Relaxed structures from a DFT study of the etch step (*O)2SiF2 + ClF3(g) → (*O)SiF3 + *OClF2 (ClF3 breaking the Si-O back bond) on α-quartz SiO2(0001) with 9.7 F per nm²

They can include metastable forms and reference structures, such as a clean host or a free molecule. Learned potentials proposed many of the starting structures, and made any amorphous part.

A slab (F14H14O70Si35), relaxed in r2SCAN+rVV10 with the first 56 atoms held:
133
Lattice="12.8783 0 0 -6.4392 11.153 0 0 0 25" pbc="T T F"
O 4.898 0.035 6
H 0.004 0.703 6.009
O 0.299 1.628 6
H 8.283 2.296 6.009
O 8.578 3.221 6
H 3.683 3.89 6.009
O 3.978 4.815 6
H -0.916 5.483 6.009
O -0.621 6.408 6
H 7.363 7.076 6.009
O 7.658 8.001 6
H 2.764 8.669 6.009
O 3.058 9.595 6
H -1.836 10.263 6.009
H 6.634 0.006 6.192
H 2.035 1.599 6.192
H 10.314 3.192 6.192
H 5.714 4.786 6.192
H 1.115 6.379 6.192
H -3.484 7.972 6.192
H 4.794 9.565 6.192
O 7.541 0.274 6.441
O 2.942 1.867 6.441
O -1.658 3.46 6.441
O 6.621 5.053 6.441
O 2.022 6.647 6.441
O -2.578 8.24 6.441
O 5.701 9.833 6.441
Si 4.106 0.968 7.098
Si -0.493 2.562 7.098
Si 7.786 4.155 7.098
Si 3.187 5.748 7.098
Si -1.413 7.341 7.098
Si 6.866 8.935 7.098
Si 2.267 10.528 7.098
O 9.677 0.513 7.697
O 5.077 2.107 7.697
O 0.478 3.7 7.697
O 8.757 5.293 7.697
O 4.157 6.887 7.697
O -0.442 8.48 7.697
O -5.042 10.073 7.697
O -0.869 1.538 8.291
O 7.41 3.131 8.291
O 2.81 4.724 8.291
O -1.789 6.317 8.291
O 6.49 7.911 8.291
O 1.891 9.504 8.291
O -2.709 11.097 8.291
Si 10.744 0.739 8.89
Si 6.144 2.333 8.89
Si 1.545 3.926 8.89
Si -3.054 5.519 8.89
Si 5.225 7.113 8.89
Si 0.625 8.706 8.89
Si -3.974 10.299 8.89
O 6.64 0.921 9.49
O 2.041 2.515 9.49
O 10.319 4.107 9.49
O 5.72 5.701 9.49
O 1.121 7.294 9.49
O -3.479 8.888 9.49
O 4.801 10.481 9.489
O 10.046 1.575 10.086
O 5.446 3.169 10.086
O 0.847 4.762 10.085
O 9.126 6.355 10.086
O 4.527 7.949 10.086
O -0.073 9.542 10.086
O -4.672 11.135 10.085
Si 1.715 1.477 10.687
Si 9.994 3.07 10.687
Si 5.394 4.664 10.686
Si 0.795 6.257 10.687
Si -3.804 7.85 10.687
Si 4.475 9.444 10.686
Si -0.125 11.037 10.687
O 4.849 0.149 11.302
O 0.249 1.741 11.303
O 8.528 3.335 11.303
O 3.929 4.928 11.302
O -0.671 6.523 11.303
O 7.608 8.114 11.303
O 3.009 9.709 11.301
O 7.403 0.077 11.865
O 2.804 1.67 11.865
O -1.795 3.264 11.865
O 6.484 4.857 11.865
O 1.884 6.45 11.865
O -2.716 8.043 11.866
O 5.564 9.637 11.864
Si 4.112 0.966 12.488
Si -0.487 2.559 12.488
Si 7.792 4.153 12.488
Si 3.192 5.746 12.488
Si -1.408 7.339 12.489
Si 6.872 8.933 12.488
Si 2.272 10.525 12.488
O 9.687 0.505 13.096
O 5.088 2.099 13.095
O 0.488 3.692 13.095
O 8.767 5.286 13.095
O 4.168 6.879 13.095
O -0.433 8.473 13.097
O -5.03 10.065 13.095
O -0.869 1.55 13.687
O 7.41 3.144 13.688
O 2.811 4.736 13.687
O -1.789 6.329 13.687
O 6.49 7.924 13.687
O 1.892 9.514 13.686
O -2.709 11.111 13.688
Si 10.808 0.652 14.243
Si 6.209 2.245 14.243
Si 1.609 3.838 14.243
Si -2.991 5.431 14.243
Si 5.289 7.025 14.243
Si 0.689 8.618 14.243
Si -3.91 10.211 14.243
F 6.777 0.832 14.637
F 2.177 2.425 14.639
F 10.455 4.018 14.639
F 5.857 5.612 14.638
F 1.256 7.204 14.637
F -3.341 8.798 14.637
F 4.937 10.392 14.638
F 10.18 1.278 15.529
F 5.581 2.87 15.529
F 0.981 4.465 15.528
F 9.259 6.057 15.528
F 4.661 7.649 15.53
F 0.064 9.244 15.53
F -4.538 10.835 15.529

A slab (ClF17H14O70Si35), relaxed in r2SCAN+rVV10 with the first 56 atoms held:
137
Lattice="12.8783 0 0 -6.4392 11.153 0 0 0 25" pbc="T T F"
O 4.898 0.035 6
H 0.004 0.703 6.009
O 0.299 1.628 6
H 8.283 2.296 6.009
O 8.578 3.221 6
H 3.683 3.89 6.009
O 3.978 4.815 6
H -0.916 5.483 6.009
O -0.621 6.408 6
H 7.363 7.076 6.009
O 7.658 8.001 6
H 2.764 8.669 6.009
O 3.058 9.595 6
H -1.836 10.263 6.009
H 6.634 0.006 6.192
H 2.035 1.599 6.192
H 10.314 3.192 6.192
H 5.714 4.786 6.192
H 1.115 6.379 6.192
H -3.484 7.972 6.192
H 4.794 9.565 6.192
O 7.541 0.274 6.441
O 2.942 1.867 6.441
O -1.658 3.46 6.441
O 6.621 5.053 6.441
O 2.022 6.647 6.441
O -2.578 8.24 6.441
O 5.701 9.833 6.441
Si 4.106 0.968 7.098
Si -0.493 2.562 7.098
Si 7.786 4.155 7.098
Si 3.187 5.748 7.098
Si -1.413 7.341 7.098
Si 6.866 8.935 7.098
Si 2.267 10.528 7.098
O 9.677 0.513 7.697
O 5.077 2.107 7.697
O 0.478 3.7 7.697
O 8.757 5.293 7.697
O 4.157 6.887 7.697
O -0.442 8.48 7.697
O -5.042 10.073 7.697
O -0.869 1.538 8.291
O 7.41 3.131 8.291
O 2.81 4.724 8.291
O -1.789 6.317 8.291
O 6.49 7.911 8.291
O 1.891 9.504 8.291
O -2.709 11.097 8.291
Si 10.744 0.739 8.89
Si 6.144 2.333 8.89
Si 1.545 3.926 8.89
Si -3.054 5.519 8.89
Si 5.225 7.113 8.89
Si 0.625 8.706 8.89
Si -3.974 10.299 8.89
O 6.635 0.921 9.492
O 2.042 2.515 9.488
O 10.32 4.106 9.486
O 5.718 5.701 9.492
O 1.12 7.293 9.489
O -3.479 8.888 9.491
O 4.803 10.482 9.49
O 10.043 1.575 10.084
O 5.447 3.169 10.086
O 0.846 4.762 10.085
O 9.13 6.354 10.088
O 4.526 7.949 10.084
O -0.072 9.541 10.087
O -4.671 11.137 10.086
Si 1.718 1.48 10.686
Si 9.993 3.071 10.683
Si 5.393 4.664 10.688
Si 0.795 6.258 10.687
Si -3.804 7.85 10.688
Si 4.478 9.444 10.686
Si -0.124 11.035 10.689
O 4.851 0.139 11.312
O 0.254 1.748 11.306
O 8.527 3.339 11.297
O 3.928 4.924 11.31
O -0.669 6.526 11.306
O 7.605 8.105 11.296
O 3.012 9.71 11.3
O 7.409 0.079 11.863
O 2.812 1.677 11.86
O -1.799 3.263 11.862
O 6.483 4.857 11.867
O 1.887 6.451 11.862
O -2.717 8.045 11.869
O 5.567 9.633 11.865
Si 4.11 0.963 12.49
Si -0.488 2.567 12.487
Si 7.796 4.16 12.483
Si 3.191 5.747 12.492
Si -1.406 7.345 12.492
Si 6.876 8.926 12.485
Si 2.277 10.526 12.488
O 9.693 0.506 13.094
O 5.097 2.09 13.098
O 0.478 3.711 13.089
O 8.77 5.291 13.092
O 4.17 6.878 13.097
O -0.432 8.48 13.099
O -5.016 10.052 13.081
O -0.866 1.559 13.687
O 7.42 3.148 13.685
O 2.804 4.742 13.694
O -1.789 6.337 13.691
O 6.494 7.918 13.685
O 1.895 9.515 13.684
O -2.723 11.127 13.698
Si 10.814 0.654 14.242
Si 6.238 2.22 14.223
Si 1.588 3.86 14.247
Si -2.99 5.437 14.244
Si 5.29 7.024 14.244
Si 0.694 8.617 14.244
Si -3.922 10.224 14.253
F 6.818 0.813 14.611
F 2.145 2.439 14.635
F 10.455 4.023 14.636
F 5.853 5.609 14.642
F 1.263 7.199 14.62
F 4.948 10.397 14.635
F -3.357 8.824 14.684
F 10.182 1.277 15.527
F 5.612 2.821 15.535
F 0.951 4.49 15.524
F 9.254 6.058 15.528
F 4.666 7.655 15.529
F 0.08 9.234 15.538
F -4.615 10.875 15.495
F -1.991 11.113 16.706
Cl 3.771 1.508 17.095
F 3.015 2.993 17.507
F 2.687 0.75 18.011

A slab (ClF17H14O70Si35), relaxed in r2SCAN+rVV10 with the first 56 atoms held:
137
Lattice="12.8783 0 0 -6.4392 11.153 0 0 0 25" pbc="T T F"
O 4.898 0.035 6
H 0.004 0.703 6.009
O 0.299 1.628 6
H 8.283 2.296 6.009
O 8.578 3.221 6
H 3.683 3.89 6.009
O 3.978 4.815 6
H -0.916 5.483 6.009
O -0.621 6.408 6
H 7.363 7.076 6.009
O 7.658 8.001 6
H 2.764 8.669 6.009
O 3.058 9.595 6
H -1.836 10.263 6.009
H 6.634 0.006 6.192
H 2.035 1.599 6.192
H 10.314 3.192 6.192
H 5.714 4.786 6.192
H 1.115 6.379 6.192
H -3.484 7.972 6.192
H 4.794 9.565 6.192
O 7.541 0.274 6.441
O 2.942 1.867 6.441
O -1.658 3.46 6.441
O 6.621 5.053 6.441
O 2.022 6.647 6.441
O -2.578 8.24 6.441
O 5.701 9.833 6.441
Si 4.106 0.968 7.098
Si -0.493 2.562 7.098
Si 7.786 4.155 7.098
Si 3.187 5.748 7.098
Si -1.413 7.341 7.098
Si 6.866 8.935 7.098
Si 2.267 10.528 7.098
O 9.677 0.513 7.697
O 5.077 2.107 7.697
O 0.478 3.7 7.697
O 8.757 5.293 7.697
O 4.157 6.887 7.697
O -0.442 8.48 7.697
O -5.042 10.073 7.697
O -0.869 1.538 8.291
O 7.41 3.131 8.291
O 2.81 4.724 8.291
O -1.789 6.317 8.291
O 6.49 7.911 8.291
O 1.891 9.504 8.291
O -2.709 11.097 8.291
Si 10.744 0.739 8.89
Si 6.144 2.333 8.89
Si 1.545 3.926 8.89
Si -3.054 5.519 8.89
Si 5.225 7.113 8.89
Si 0.625 8.706 8.89
Si -3.974 10.299 8.89
O 6.647 0.921 9.485
O 2.04 2.514 9.488
O 10.316 4.108 9.493
O 5.72 5.701 9.49
O 1.118 7.293 9.489
O -3.479 8.888 9.492
O 4.804 10.483 9.492
O 10.043 1.575 10.085
O 5.447 3.167 10.087
O 0.843 4.761 10.085
O 9.127 6.357 10.086
O 4.524 7.948 10.084
O -0.073 9.542 10.085
O -4.669 11.136 10.087
Si 1.717 1.479 10.687
Si 9.991 3.069 10.689
Si 5.394 4.664 10.686
Si 0.79 6.257 10.685
Si -3.806 7.851 10.689
Si 4.474 9.443 10.686
Si -0.123 11.039 10.681
O 4.849 0.159 11.286
O 0.251 1.74 11.304
O 8.527 3.332 11.31
O 3.927 4.927 11.301
O -0.674 6.524 11.305
O 7.606 8.114 11.302
O 3.005 9.711 11.292
O 7.401 0.076 11.864
O 2.808 1.683 11.862
O -1.796 3.26 11.866
O 6.481 4.856 11.867
O 1.881 6.448 11.862
O -2.719 8.043 11.871
O 5.557 9.626 11.872
Si 4.108 0.957 12.48
Si -0.489 2.554 12.489
Si 7.787 4.152 12.493
Si 3.188 5.745 12.485
Si -1.41 7.34 12.493
Si 6.867 8.922 12.494
Si 2.271 10.522 12.484
O 9.687 0.501 13.092
O 5.089 2.072 13.116
O 0.485 3.687 13.098
O 8.762 5.284 13.102
O 4.16 6.878 13.095
O -0.435 8.471 13.104
O -5.046 10.053 13.111
O -0.87 1.544 13.687
O 7.4 3.147 13.695
O 2.809 4.734 13.684
O -1.793 6.329 13.689
O 6.489 7.9 13.685
O 1.896 9.505 13.677
O -2.726 11.083 13.65
Si 10.805 0.646 14.241
Si 6.23 2.205 14.24
Si 1.603 3.846 14.244
Si -2.993 5.431 14.247
Si 5.28 7.015 14.244
Si 0.698 8.606 14.242
Si -3.925 10.222 14.259
F 6.843 0.806 14.607
F 10.453 4.017 14.64
F 5.832 5.596 14.644
F 1.269 7.188 14.615
F 4.932 10.387 14.641
F 2.179 2.439 14.658
F -3.377 8.817 14.7
F 10.175 1.274 15.525
F 0.973 4.48 15.525
F 9.259 6.054 15.535
F 4.658 7.648 15.53
F 0.095 9.219 15.543
F -4.581 10.9 15.507
F 5.609 2.795 15.557
F 4.568 0.064 16.348
Cl 3.972 1.285 17.43
F 3.172 0.116 18.195
F 3.329 2.392 18.558

A slab (ClF17H14O70Si35), relaxed in r2SCAN+rVV10 with the first 56 atoms held:
137
Lattice="12.8783 0 0 -6.4392 11.153 0 0 0 25" pbc="T T F"
O 4.898 0.035 6
H 0.004 0.703 6.009
O 0.299 1.628 6
H 8.283 2.296 6.009
O 8.578 3.221 6
H 3.683 3.89 6.009
O 3.978 4.815 6
H -0.916 5.483 6.009
O -0.621 6.408 6
H 7.363 7.076 6.009
O 7.658 8.001 6
H 2.764 8.669 6.009
O 3.058 9.595 6
H -1.836 10.263 6.009
H 6.634 0.006 6.192
H 2.035 1.599 6.192
H 10.314 3.192 6.192
H 5.714 4.786 6.192
H 1.115 6.379 6.192
H -3.484 7.972 6.192
H 4.794 9.565 6.192
O 7.541 0.274 6.441
O 2.942 1.867 6.441
O -1.658 3.46 6.441
O 6.621 5.053 6.441
O 2.022 6.647 6.441
O -2.578 8.24 6.441
O 5.701 9.833 6.441
Si 4.106 0.968 7.098
Si -0.493 2.562 7.098
Si 7.786 4.155 7.098
Si 3.187 5.748 7.098
Si -1.413 7.341 7.098
Si 6.866 8.935 7.098
Si 2.267 10.528 7.098
O 9.677 0.513 7.697
O 5.077 2.107 7.697
O 0.478 3.7 7.697
O 8.757 5.293 7.697
O 4.157 6.887 7.697
O -0.442 8.48 7.697
O -5.042 10.073 7.697
O -0.869 1.538 8.291
O 7.41 3.131 8.291
O 2.81 4.724 8.291
O -1.789 6.317 8.291
O 6.49 7.911 8.291
O 1.891 9.504 8.291
O -2.709 11.097 8.291
Si 10.744 0.739 8.89
Si 6.144 2.333 8.89
Si 1.545 3.926 8.89
Si -3.054 5.519 8.89
Si 5.225 7.113 8.89
Si 0.625 8.706 8.89
Si -3.974 10.299 8.89
O 6.644 0.922 9.489
O 2.04 2.514 9.488
O 10.323 4.108 9.487
O 5.72 5.701 9.49
O 1.12 7.295 9.493
O -3.479 8.888 9.491
O 4.799 10.481 9.491
O 10.045 1.576 10.085
O 5.445 3.168 10.086
O 0.846 4.762 10.085
O 9.126 6.354 10.086
O 4.525 7.948 10.085
O -0.073 9.544 10.084
O -4.673 11.135 10.086
Si 1.715 1.478 10.686
Si 9.994 3.072 10.683
Si 5.392 4.664 10.686
Si 0.793 6.257 10.689
Si -3.806 7.85 10.687
Si 4.472 9.443 10.687
Si -0.122 11.039 10.686
O 4.853 0.158 11.302
O 0.25 1.745 11.304
O 8.527 3.341 11.292
O 3.926 4.928 11.301
O -0.673 6.523 11.303
O 7.605 8.113 11.3
O 3.006 9.706 11.302
O 7.405 0.076 11.866
O 2.807 1.674 11.861
O -1.799 3.263 11.865
O 6.48 4.855 11.866
O 1.881 6.445 11.87
O -2.719 8.042 11.867
O 5.56 9.633 11.867
Si 4.111 0.969 12.488
Si -0.489 2.562 12.489
Si 7.791 4.15 12.483
Si 3.188 5.739 12.491
Si -1.411 7.338 12.49
Si 6.867 8.926 12.488
Si 2.271 10.522 12.49
O 9.687 0.499 13.099
O 5.079 2.1 13.112
O 0.48 3.698 13.1
O 8.764 5.283 13.094
O 4.162 6.872 13.102
O -0.437 8.471 13.098
O -5.037 10.058 13.098
O -0.87 1.549 13.686
O 7.417 3.13 13.674
O 2.811 4.724 13.686
O -1.792 6.327 13.687
O 6.488 7.913 13.684
O 1.888 9.511 13.687
O -2.712 11.099 13.674
Si 10.81 0.649 14.244
Si 6.213 2.245 14.247
Si 1.614 3.818 14.24
Si -2.994 5.429 14.243
Si 5.287 7.017 14.245
Si 0.684 8.618 14.247
Si -3.911 10.205 14.239
F 6.774 0.829 14.642
F 2.173 2.392 14.594
F 10.451 4.017 14.64
F 5.856 5.604 14.641
F 1.247 7.204 14.646
F -3.342 8.796 14.645
F 4.942 10.391 14.641
F 10.183 1.274 15.531
F 5.615 2.886 15.539
F 1.003 4.425 15.542
F 9.254 6.056 15.527
F 4.666 7.646 15.532
F 0.057 9.252 15.529
F -4.541 10.832 15.527
F 4.548 0.218 16.478
F 3.329 2.007 17.284
Cl 3.797 0.477 17.892
F -2.112 10.074 18.366

A slab (ClF17H14O70Si35), relaxed in r2SCAN+rVV10 with the first 56 atoms held:
137
Lattice="12.8783 0 0 -6.4392 11.153 0 0 0 25" pbc="T T F"
O 4.898 0.035 6
H 0.004 0.703 6.009
O 0.299 1.628 6
H 8.283 2.296 6.009
O 8.578 3.221 6
H 3.683 3.89 6.009
O 3.978 4.815 6
H -0.916 5.483 6.009
O -0.621 6.408 6
H 7.363 7.076 6.009
O 7.658 8.001 6
H 2.764 8.669 6.009
O 3.058 9.595 6
H -1.836 10.263 6.009
H 6.634 0.006 6.192
H 2.035 1.599 6.192
H 10.314 3.192 6.192
H 5.714 4.786 6.192
H 1.115 6.379 6.192
H -3.484 7.972 6.192
H 4.794 9.565 6.192
O 7.541 0.274 6.441
O 2.942 1.867 6.441
O -1.658 3.46 6.441
O 6.621 5.053 6.441
O 2.022 6.647 6.441
O -2.578 8.24 6.441
O 5.701 9.833 6.441
Si 4.106 0.968 7.098
Si -0.493 2.562 7.098
Si 7.786 4.155 7.098
Si 3.187 5.748 7.098
Si -1.413 7.341 7.098
Si 6.866 8.935 7.098
Si 2.267 10.528 7.098
O 9.677 0.513 7.697
O 5.077 2.107 7.697
O 0.478 3.7 7.697
O 8.757 5.293 7.697
O 4.157 6.887 7.697
O -0.442 8.48 7.697
O -5.042 10.073 7.697
O -0.869 1.538 8.291
O 7.41 3.131 8.291
O 2.81 4.724 8.291
O -1.789 6.317 8.291
O 6.49 7.911 8.291
O 1.891 9.504 8.291
O -2.709 11.097 8.291
Si 10.744 0.739 8.89
Si 6.144 2.333 8.89
Si 1.545 3.926 8.89
Si -3.054 5.519 8.89
Si 5.225 7.113 8.89
Si 0.625 8.706 8.89
Si -3.974 10.299 8.89
O 6.64 0.921 9.49
O 2.041 2.515 9.488
O 10.321 4.107 9.486
O 5.718 5.701 9.492
O 1.12 7.294 9.489
O -3.479 8.888 9.493
O 4.802 10.482 9.491
O 10.044 1.575 10.084
O 5.446 3.168 10.086
O 0.845 4.762 10.085
O 9.129 6.354 10.087
O 4.525 7.949 10.084
O -0.072 9.542 10.086
O -4.671 11.137 10.086
Si 1.717 1.479 10.687
Si 9.992 3.071 10.682
Si 5.393 4.663 10.688
Si 0.794 6.258 10.687
Si -3.805 7.849 10.688
Si 4.474 9.443 10.686
Si -0.123 11.037 10.687
O 4.851 0.147 11.304
O 0.252 1.746 11.305
O 8.526 3.339 11.293
O 3.928 4.924 11.307
O -0.67 6.527 11.306
O 7.604 8.107 11.298
O 3.008 9.709 11.299
O 7.407 0.079 11.864
O 2.809 1.676 11.862
O -1.8 3.263 11.863
O 6.482 4.857 11.866
O 1.885 6.449 11.863
O -2.72 8.044 11.871
O 5.563 9.631 11.866
Si 4.113 0.966 12.487
Si -0.49 2.564 12.487
Si 7.793 4.154 12.484
Si 3.19 5.744 12.491
Si -1.408 7.343 12.493
Si 6.87 8.923 12.486
Si 2.274 10.524 12.488
O 9.691 0.502 13.095
O 5.092 2.092 13.103
O 0.478 3.705 13.092
O 8.769 5.286 13.092
O 4.168 6.875 13.099
O -0.436 8.478 13.102
O -5.027 10.053 13.088
O -0.867 1.554 13.687
O 7.419 3.139 13.68
O 2.804 4.737 13.691
O -1.791 6.333 13.69
O 6.491 7.915 13.687
O 1.893 9.511 13.683
O -2.72 11.114 13.683
Si 10.811 0.652 14.243
Si 6.228 2.229 14.237
Si 1.59 3.855 14.247
Si -2.992 5.432 14.243
Si 5.289 7.018 14.246
Si 0.693 8.614 14.246
Si -3.919 10.22 14.244
F 6.805 0.819 14.622
F 2.148 2.434 14.64
F 10.455 4.02 14.638
F 5.854 5.604 14.641
F 1.261 7.195 14.62
F 4.947 10.395 14.639
F -3.369 8.821 14.692
F 10.183 1.277 15.529
F 5.608 2.854 15.531
F 0.957 4.482 15.527
F 9.252 6.057 15.527
F 4.666 7.647 15.532
F 0.082 9.23 15.541
F -4.598 10.892 15.492
F -1.983 11.079 16.626
Cl 3.509 1.292 17.124
F 2.677 2.692 17.657
F 4.754 1.741 18.038

A slab (ClF17H14O70Si35), relaxed in r2SCAN+rVV10 with the first 56 atoms held:
137
Lattice="12.8783 0 0 -6.4392 11.153 0 0 0 25" pbc="T T F"
O 4.898 0.035 6
H 0.004 0.703 6.009
O 0.299 1.628 6
H 8.283 2.296 6.009
O 8.578 3.221 6
H 3.683 3.89 6.009
O 3.978 4.815 6
H -0.916 5.483 6.009
O -0.621 6.408 6
H 7.363 7.076 6.009
O 7.658 8.001 6
H 2.764 8.669 6.009
O 3.058 9.595 6
H -1.836 10.263 6.009
H 6.634 0.006 6.192
H 2.035 1.599 6.192
H 10.314 3.192 6.192
H 5.714 4.786 6.192
H 1.115 6.379 6.192
H -3.484 7.972 6.192
H 4.794 9.565 6.192
O 7.541 0.274 6.441
O 2.942 1.867 6.441
O -1.658 3.46 6.441
O 6.621 5.053 6.441
O 2.022 6.647 6.441
O -2.578 8.24 6.441
O 5.701 9.833 6.441
Si 4.106 0.968 7.098
Si -0.493 2.562 7.098
Si 7.786 4.155 7.098
Si 3.187 5.748 7.098
Si -1.413 7.341 7.098
Si 6.866 8.935 7.098
Si 2.267 10.528 7.098
O 9.677 0.513 7.697
O 5.077 2.107 7.697
O 0.478 3.7 7.697
O 8.757 5.293 7.697
O 4.157 6.887 7.697
O -0.442 8.48 7.697
O -5.042 10.073 7.697
O -0.869 1.538 8.291
O 7.41 3.131 8.291
O 2.81 4.724 8.291
O -1.789 6.317 8.291
O 6.49 7.911 8.291
O 1.891 9.504 8.291
O -2.709 11.097 8.291
Si 10.744 0.739 8.89
Si 6.144 2.333 8.89
Si 1.545 3.926 8.89
Si -3.054 5.519 8.89
Si 5.225 7.113 8.89
Si 0.625 8.706 8.89
Si -3.974 10.299 8.89
O 6.572 0.909 9.51
O 10.342 4.107 9.468
O 5.719 5.695 9.461
O 1.111 7.295 9.496
O -3.473 8.88 9.458
O 4.82 10.474 9.454
O 2.078 2.549 9.57
O 10.038 1.573 10.08
O 5.465 3.18 10.089
O 0.809 4.76 10.06
O 9.137 6.368 10.092
O 4.521 7.935 10.085
O -0.095 9.532 10.08
O -4.626 11.147 10.107
Si 4.47 9.444 10.643
Si 10.018 3.075 10.67
Si 5.41 4.677 10.676
Si 0.774 6.244 10.678
Si -3.74 7.872 10.69
Si -0.157 11.014 10.709
Si 1.79 1.475 10.756
O 3.009 9.736 11.236
O 8.558 3.401 11.271
O 3.952 4.93 11.308
O -0.666 6.499 11.342
O 7.699 8.201 11.349
O 4.858 0.074 11.442
O 0.319 1.724 11.368
O 7.411 0.07 11.837
O -1.76 3.242 11.833
O 6.52 4.946 11.818
O 1.871 6.407 11.847
O -2.609 8.102 11.806
O 5.565 9.626 11.815
O 2.86 1.588 11.979
Si 7.863 4.298 12.422
Si 2.296 10.551 12.437
Si -0.481 2.539 12.513
Si 3.16 5.701 12.486
Si -1.358 7.387 12.507
Si 6.805 8.87 12.492
Si 4.221 0.99 12.621
O 9.677 0.571 13.011
O 5.246 2.192 13.01
O 8.847 5.447 12.981
O 4.05 6.869 13.144
O -0.339 8.495 13.098
O 0.446 3.693 13.15
O -5.315 10.14 13.314
O 6.383 7.806 13.602
O 1.999 9.512 13.634
O 11.983 1.528 13.695
O 7.517 3.367 13.685
O 2.806 4.657 13.659
O -1.764 6.45 13.756
O 4.022 0.146 14.002
Si 10.763 0.631 14.202
Si 6.379 2.358 14.154
Si -2.982 5.515 14.209
F -3.957 8.386 14.157
Si 0.83 8.586 14.204
Si 1.587 3.824 14.275
Si 5.19 6.977 14.262
F 7.089 0.979 14.418
F 10.456 4.074 14.517
F 1.39 7.157 14.545
F 4.762 10.303 14.511
F 2.128 2.409 14.687
F 5.729 5.559 14.667
Cl -4.914 9.744 14.844
F 10.141 1.221 15.507
F 5.709 2.876 15.467
F 9.216 6.003 15.525
F 0.297 9.185 15.544
F -5.819 11.056 15.462
F 1.011 4.506 15.556
F 4.658 7.665 15.558
Si -2.286 11.018 15.59
F -2.332 9.481 15.878
F 5.482 0.388 16.214
F 3.012 0.555 16.402

A slab (ClF17H14O70Si35), relaxed in r2SCAN+rVV10 with the first 56 atoms held:
137
Lattice="12.8783 0 0 -6.4392 11.153 0 0 0 25" pbc="T T F"
O 4.898 0.035 6
H 0.004 0.703 6.009
O 0.299 1.628 6
H 8.283 2.296 6.009
O 8.578 3.221 6
H 3.683 3.89 6.009
O 3.978 4.815 6
H -0.916 5.483 6.009
O -0.621 6.408 6
H 7.363 7.076 6.009
O 7.658 8.001 6
H 2.764 8.669 6.009
O 3.058 9.595 6
H -1.836 10.263 6.009
H 6.634 0.006 6.192
H 2.035 1.599 6.192
H 10.314 3.192 6.192
H 5.714 4.786 6.192
H 1.115 6.379 6.192
H -3.484 7.972 6.192
H 4.794 9.565 6.192
O 7.541 0.274 6.441
O 2.942 1.867 6.441
O -1.658 3.46 6.441
O 6.621 5.053 6.441
O 2.022 6.647 6.441
O -2.578 8.24 6.441
O 5.701 9.833 6.441
Si 4.106 0.968 7.098
Si -0.493 2.562 7.098
Si 7.786 4.155 7.098
Si 3.187 5.748 7.098
Si -1.413 7.341 7.098
Si 6.866 8.935 7.098
Si 2.267 10.528 7.098
O 9.677 0.513 7.697
O 5.077 2.107 7.697
O 0.478 3.7 7.697
O 8.757 5.293 7.697
O 4.157 6.887 7.697
O -0.442 8.48 7.697
O -5.042 10.073 7.697
O -0.869 1.538 8.291
O 7.41 3.131 8.291
O 2.81 4.724 8.291
O -1.789 6.317 8.291
O 6.49 7.911 8.291
O 1.891 9.504 8.291
O -2.709 11.097 8.291
Si 10.744 0.739 8.89
Si 6.144 2.333 8.89
Si 1.545 3.926 8.89
Si -3.054 5.519 8.89
Si 5.225 7.113 8.89
Si 0.625 8.706 8.89
Si -3.974 10.299 8.89
O 6.608 0.919 9.507
O 2.074 2.542 9.539
O 10.344 4.105 9.46
O 5.701 5.693 9.479
O 1.107 7.292 9.496
O -3.456 8.885 9.463
O 4.821 10.494 9.512
O 1.81 0 10.106
O 10.006 1.569 10.06
O 5.442 3.171 10.085
O 0.795 4.755 10.055
O 9.131 6.364 10.085
O 4.535 7.947 10.087
O -0.078 9.544 10.085
Si 9.971 3.069 10.64
Si 1.786 1.49 10.74
Si 5.365 4.666 10.679
Si 0.732 6.24 10.666
Si -3.788 7.869 10.673
Si 4.482 9.439 10.69
Si -0.127 11.031 10.71
O 8.496 3.397 11.198
O 3.895 4.917 11.294
O -0.738 6.513 11.267
O 7.627 8.189 11.257
O 3.006 9.692 11.276
O 4.882 0.121 11.413
O 0.317 1.767 11.357
O 7.442 0.082 11.848
O -1.842 3.214 11.836
O 2.882 1.657 11.927
O 6.456 4.894 11.851
O 1.791 6.386 11.872
O -2.725 8.074 11.87
O 5.546 9.596 11.902
Si 7.824 4.248 12.395
Si -0.514 2.576 12.482
Si 3.096 5.673 12.481
Si -1.412 7.365 12.467
Si 6.808 8.792 12.505
Si 2.301 10.522 12.469
Si 4.188 0.978 12.61
O 8.829 5.387 12.944
O -0.381 8.475 13.025
O 9.742 0.482 13.061
O 0.337 3.807 13.083
O 3.981 6.833 13.146
O 5.234 2.101 13.163
O -5.199 9.776 13.447
O 6.402 7.567 13.466
O 7.549 3.27 13.64
O -0.869 1.578 13.698
O 2.734 4.622 13.652
O -1.782 6.407 13.715
O 1.93 9.51 13.672
O 3.779 0.031 13.874
Si 10.816 0.668 14.245
Si 6.446 2.276 14.216
Si -3.009 5.487 14.175
Si 5.169 6.893 14.223
Si 0.715 8.619 14.194
Si 1.438 3.9 14.252
F 7.168 0.901 14.498
F 10.414 4.068 14.576
F 1.817 2.454 14.715
F 5.608 5.455 14.681
F 1.253 7.221 14.656
F 4.961 10.428 14.69
F -3.356 8.829 15.03
Si -4.742 9.569 14.978
F 9.147 6.077 15.429
F 0.034 9.287 15.443
Cl 4.58 0.102 15.517
F 10.139 1.307 15.499
F 0.864 4.655 15.493
F 4.666 7.667 15.48
F 5.93 2.806 15.59
F -4.718 10.932 15.735
F 7.159 8.663 15.802
F 3.713 1.403 15.904
F 5.26 0.17 17.088
